Relaxed structures from a DFT study of randomly placed Al vacancies in Al3Zr (I4/mmm); D023 structure, 12.0 per 100 lattice sites, or 16% of the Al sites

They can include metastable forms, forms that only their symmetry keeps from distorting, and reference structures, such as a clean host or a free molecule. Many lattices were held, and may come from another functional. Learned potentials proposed many of the starting structures, and made any amorphous part.

A periodic cell (131 Al and 52 Zr atoms), relaxed in PBEsol with the lattice free:
183
Lattice="-8.034 -11.9849 -0.0289 12.0549 -7.9926 0.0126 0.0316 0.0203 16.4848" pbc="T T T"
Al -2.065 -12.051 -0.016
Al -4.225 -10.063 0.038
Al -2.077 -8.023 0.011
Al 7.834 -14.043 0.066
Zr -7.985 -11.973 1.791
Zr 4.032 -7.923 1.825
Zr 0.018 -3.989 1.835
Zr 0.103 -15.975 1.907
Zr 0.057 -11.967 1.871
Zr 4.063 -11.959 1.861
Zr 8.06 -11.953 1.933
Zr 0.022 -7.974 1.862
Zr 8.006 -7.948 1.877
Zr 4.039 -3.931 1.868
Al 2.063 -18.011 2.04
Zr 4.084 -16.026 1.972
Al 2.085 -13.977 2.013
Zr -3.986 -12.073 1.968
Al -2.039 -10.011 2.013
Al 2.048 -9.961 1.986
Al 6.029 -9.95 1.998
Zr -4.083 -8.033 2.042
Al 2.04 -5.947 1.963
Al 6.037 -5.904 1.979
Al 10.067 -9.918 2.126
Al -2.018 -6 2.05
Al 2.035 -1.991 2.052
Al -1.949 -13.989 2.181
Al 6.03 -13.986 2.302
Al 3.85 -18.161 4.108
Al 0.083 -13.998 4.125
Al 3.907 -13.922 4.124
Al -6.058 -11.967 4.067
Al -1.924 -11.986 4.117
Al 2.03 -11.954 4.093
Al 6.042 -11.894 4.095
Al -3.914 -10.076 4.116
Al 0.035 -9.961 4.079
Al 8.069 -9.955 4.11
Al 4.029 -9.947 4.088
Al -1.943 -7.975 4.102
Al 2.05 -7.944 4.086
Al 6.037 -7.946 4.109
Al 0.053 -5.963 4.103
Al 8.08 -5.972 4.129
Al -3.892 -5.921 4.135
Al 4.045 -5.934 4.086
Al -1.944 -3.956 4.122
Al 2.046 -3.959 4.094
Al 6.095 -4.037 4.121
Al 0.028 -1.95 4.12
Al 2.077 -15.994 4.187
Al -3.992 -7.979 6.045
Zr 6.009 -13.979 6.142
Al -3.989 -12.035 6.082
Al 8.067 -7.991 6.109
Al 4.049 -3.973 6.14
Al 4.018 -19.946 6.168
Al 0.01 -11.97 6.2
Al 4.02 -11.983 6.186
Al 8.058 -11.995 6.192
Zr -5.993 -9.992 6.233
Al 0.037 -7.967 6.168
Al 4.064 -7.978 6.246
Al 0.054 -3.994 6.215
Al 0.053 -15.962 6.263
Zr -1.964 -14.012 6.296
Zr -1.968 -9.99 6.328
Zr 2.032 -9.957 6.304
Zr 6.042 -9.99 6.31
Zr -1.936 -5.97 6.331
Zr 1.972 -17.99 6.381
Zr 1.995 -13.9 6.377
Zr 10.086 -9.997 6.377
Zr 2.065 -5.992 6.381
Zr 6.047 -5.976 6.36
Zr 2.026 -2.01 6.374
Al 6.084 -15.922 8.178
Al 4.083 -14.029 8.226
Al 6.117 -12.038 8.233
Al -4.004 -10.036 8.212
Al 4.054 -17.868 8.261
Al 1.975 -15.958 8.276
Al -3.966 -13.993 8.339
Al -1.958 -12.077 8.294
Al -6.019 -11.981 8.288
Al 0.023 -10.012 8.254
Al 4.044 -10.015 8.264
Al 8.023 -9.881 8.277
Al 2.029 -7.985 8.344
Al 10.104 -7.974 8.328
Al -2.009 -7.943 8.259
Al -2.038 -4.012 8.303
Al 7.947 -6.072 8.412
Al 0.048 -5.96 8.365
Al 2.132 -4.009 8.444
Al 6.006 -4.032 8.441
Al 0.057 -2.019 8.387
Al 4.111 -6.032 8.474
Zr 2.046 -17.951 10.232
Zr 2.019 -13.942 10.17
Zr 1.996 -10.067 10.162
Zr -2.005 -9.978 10.168
Zr 6.034 -9.955 10.21
Zr -5.978 -9.919 10.192
Al -3.984 -7.932 10.227
Zr 6.044 -13.984 10.257
Al -0.048 -12.033 10.294
Al 8.038 -12 10.277
Zr 10.027 -9.966 10.258
Zr -1.974 -5.989 10.285
Al -0.004 -15.936 10.386
Al 4.047 -12.007 10.377
Al -3.994 -11.95 10.429
Zr 2.09 -1.947 10.415
Zr -2.131 -14.04 10.451
Al -7.989 -11.947 10.527
Al 0.018 -8.019 10.473
Al 4.031 -8.024 10.525
Al 7.961 -7.93 10.501
Zr 2.034 -6.057 10.451
Al 0.024 -3.975 10.458
Al 4.034 -15.935 10.56
Zr 5.943 -5.911 10.699
Al 1.924 -15.865 12.334
Al 0.066 -13.904 12.345
Al 1.87 -3.982 12.324
Al 6.235 -15.994 12.359
Al 1.982 -11.95 12.383
Al 6.091 -11.968 12.351
Al -1.967 -11.922 12.389
Al -5.905 -11.731 12.379
Al 4.002 -10.084 12.365
Al -0.045 -10.042 12.379
Al 8.015 -10.027 12.37
Al -3.954 -9.944 12.4
Al 1.963 -8.298 12.435
Al -2.09 -8.012 12.38
Al 9.959 -7.983 12.371
Al -3.996 -5.986 12.356
Al 8.192 -5.916 12.399
Al -2.155 -3.992 12.377
Zr 4.007 -3.992 14.014
Al 1.981 -6.027 14.135
Al 6.05 -5.881 14.143
Al 2.014 -1.99 14.14
Zr 4.022 -15.916 14.215
Al 2.069 -17.932 14.292
Al -2.014 -14.021 14.258
Al 6.054 -14.011 14.271
Al 6.002 -9.963 14.31
Al 10.023 -9.972 14.299
Zr 12.073 -7.984 14.325
Zr 4.102 -7.878 14.287
Al 2.021 -13.94 14.351
Zr 4.068 -12.057 14.45
Al -2.078 -6.007 14.362
Zr -0.071 -4.022 14.414
Zr -0.001 -15.917 14.474
Zr -3.972 -12.084 14.45
Al -2.068 -10.006 14.491
Zr -0.076 -8 14.455
Zr 8.011 -7.94 14.478
Zr 7.976 -11.984 14.614
Zr 0.023 -11.931 14.585
Zr -4.069 -8.031 14.615
Al 4.085 -5.833 16.239
Al 4.34 -17.894 16.281
Al -5.975 -12.087 16.345
Al 4.078 -9.955 16.317
Al 2.058 -8.027 16.296
Al 2.133 -3.869 16.266
Al 0 -1.969 16.33
Al 2.154 -15.977 16.392
Al 4.224 -14.043 16.414
Al 2.108 -11.962 16.409
Al 6.022 -7.9 16.351
Al 10.102 -7.914 16.402
Al 0.07 -5.987 16.365
Al 8.013 -5.907 16.419
Al -2.011 -3.993 16.435
Al -0.006 -13.988 16.45
Al 8.029 -9.941 16.454

A periodic cell (131 Al and 52 Zr atoms), relaxed in PBEsol with the lattice free:
183
Lattice="9.8687 2.0015 8.4285 1.9609 13.9637 -8.4026 -9.8693 10.0008 8.4309" pbc="T T T"
Zr 1.965 13.977 -6.345
Al -0.072 15.94 -6.304
Al -0.039 14.046 -4.179
Al 3.962 14.037 -4.199
Al 1.936 15.985 -4.201
Al 1.962 13.998 -2.161
Zr 3.907 11.975 -2.092
Al -1.994 13.994 -2.127
Al 5.904 13.955 -2.114
Al 1.98 17.954 -2.088
Zr 3.831 7.942 -1.961
Zr 0.238 8.043 -2.008
Zr -0.005 11.987 -2.041
Zr 3.962 15.973 -1.985
Zr -4.007 19.959 -1.956
Zr 7.834 15.934 -1.906
Zr -0.02 15.99 -1.934
Al 3.844 9.992 -0.057
Al 1.971 12.002 -0.067
Al 5.925 12.048 -0.051
Al 4.234 17.961 -0.068
Al 0.057 1.933 0.01
Al 2.02 3.995 0.023
Al 0.118 6.035 -0.022
Al 5.872 8.035 -0.005
Al 0.056 9.978 -0.026
Al -1.95 11.995 -0.017
Al -3.924 14.023 -0.032
Al 0.01 14.048 -0.008
Al 3.927 14.073 -0.01
Al -3.881 17.997 0.045
Al -0.133 17.967 0.008
Al 1.984 19.84 0.027
Al -2.049 20.067 0.029
Al 3.884 5.993 0.063
Al 9.827 15.868 0.061
Al -5.966 19.997 0.069
Zr 0.015 8.001 1.917
Zr 3.949 12.001 1.947
Zr 7.949 12.072 1.886
Zr 0 3.982 1.959
Zr 3.947 8.043 1.992
Zr -3.945 11.986 1.983
Zr 0.009 12.01 1.96
Zr -3.951 15.979 2.008
Zr -0.003 16.002 1.983
Zr 7.829 15.952 1.979
Zr 3.976 16.081 1.967
Zr 3.965 19.869 1.981
Zr -0.026 19.971 1.994
Al 2.005 1.984 2.093
Zr 3.945 4.003 2.08
Al -1.951 6.004 2.103
Zr -3.946 7.984 2.052
Al -1.957 9.983 2.092
Al 1.969 10.012 2.122
Al 5.979 10.036 2.074
Al -1.97 14.004 2.109
Al 1.992 14.043 2.122
Al 5.88 13.987 2.134
Zr -7.949 19.921 2.072
Zr -4.019 19.976 2.083
Al -5.922 13.973 2.161
Al -5.969 17.956 2.189
Al -1.98 17.981 2.2
Al -1.991 21.941 2.163
Al 1.999 5.989 2.309
Al 5.89 6.016 2.253
Al 9.908 14.017 2.375
Al -6.018 21.916 2.466
Al 3.949 1.984 4.202
Al 1.942 3.93 4.21
Al 5.961 3.935 4.241
Al -1.999 3.988 4.249
Al -3.942 5.944 4.234
Al -0.025 6.009 4.205
Al 7.919 5.984 4.243
Al -1.96 7.999 4.204
Al 1.961 8.041 4.211
Al 5.932 8.027 4.223
Al 9.879 7.978 4.228
Al -3.977 9.998 4.243
Al -0.005 9.989 4.197
Al 3.965 10.01 4.193
Al 7.925 9.985 4.176
Al 9.792 11.906 4.176
Al -1.978 11.983 4.212
Al 1.969 12.02 4.2
Al 5.95 11.973 4.192
Al -3.965 13.992 4.234
Al -0.023 14.017 4.219
Al 3.949 14.013 4.221
Al 7.861 13.987 4.219
Al 1.984 15.983 4.238
Al -7.908 17.875 4.174
Al 0.004 17.949 4.217
Al 3.955 17.987 4.209
Al 7.879 17.971 4.207
Al 1.975 19.945 4.221
Al -1.999 19.964 4.242
Al -3.897 21.992 4.248
Al 0.008 21.954 4.242
Al -1.976 23.969 4.248
Al -5.938 11.955 4.282
Al -7.893 13.97 4.281
Al -5.946 15.934 4.265
Al -1.978 15.982 4.259
Al 5.879 16.013 4.251
Al -4.035 17.954 4.264
Al 5.915 19.982 4.257
Al 3.9 21.918 4.252
Al -3.991 7.944 6.166
Al 3.966 7.999 6.236
Al -0.001 7.999 6.335
Al 8.002 8.063 6.318
Al -3.98 11.948 6.311
Al 7.971 11.929 6.319
Al -0.036 12.031 6.3
Al 3.948 12.024 6.297
Al -3.989 15.992 6.341
Al -0.017 19.92 6.282
Al -3.993 19.989 6.254
Al 3.922 19.95 6.336
Al 7.859 3.94 6.352
Zr 1.984 6.013 6.357
Zr 5.966 6.014 6.412
Zr -1.977 9.99 6.431
Zr 5.93 10.013 6.426
Al -7.871 11.977 6.378
Zr -2.046 13.973 6.449
Zr 1.947 14.025 6.441
Zr 5.953 13.956 6.448
Zr 1.977 17.918 6.435
Zr 5.989 18.059 6.447
Zr -1.964 5.998 6.45
Zr 9.879 5.961 6.476
Zr 1.97 10.029 6.456
Zr -5.895 13.986 6.484
Zr -2.029 17.979 6.461
Zr 1.902 21.946 6.516
Zr -1.879 22.06 6.499
Zr -5.934 9.932 6.642
Al 5.72 3.994 8.425
Al 7.9 5.962 8.42
Al 3.969 6.097 8.376
Al -2.021 8.011 8.419
Al 1.953 7.967 8.429
Al 6.013 8.037 8.427
Al -0.047 10.024 8.436
Al -2.149 11.981 8.443
Al 1.973 12.016 8.442
Al 5.979 11.953 8.448
Al -0.061 13.997 8.428
Al 3.953 14.008 8.422
Al -2.058 15.963 8.436
Al 1.979 15.969 8.422
Al -0.012 17.904 8.417
Al 3.969 17.979 8.422
Al -1.89 20.008 8.418
Al 3.979 9.971 8.454
Al -5.79 12.037 8.469
Al 1.86 19.958 8.465
Al 1.882 23.932 8.539
Zr -5.957 9.915 10.252
Zr 5.926 6.014 10.404
Zr -1.977 9.97 10.444
Zr 1.953 9.988 10.434
Zr -2.004 13.983 10.44
Zr 1.958 13.984 10.448
Zr 1.972 17.934 10.434
Zr -1.981 17.987 10.398
Al 0.012 7.944 10.549
Al -3.985 11.948 10.607
Al -0.033 11.993 10.574
Al 3.943 11.969 10.636
Al -0.018 15.986 10.592
Al 3.938 7.98 10.653
Al -0.039 9.984 12.689
Al -1.978 11.972 12.692
Al 1.982 11.989 12.703
Al -0.013 13.955 12.683
Al 1.941 9.966 14.641
Zr -0.033 11.971 14.91
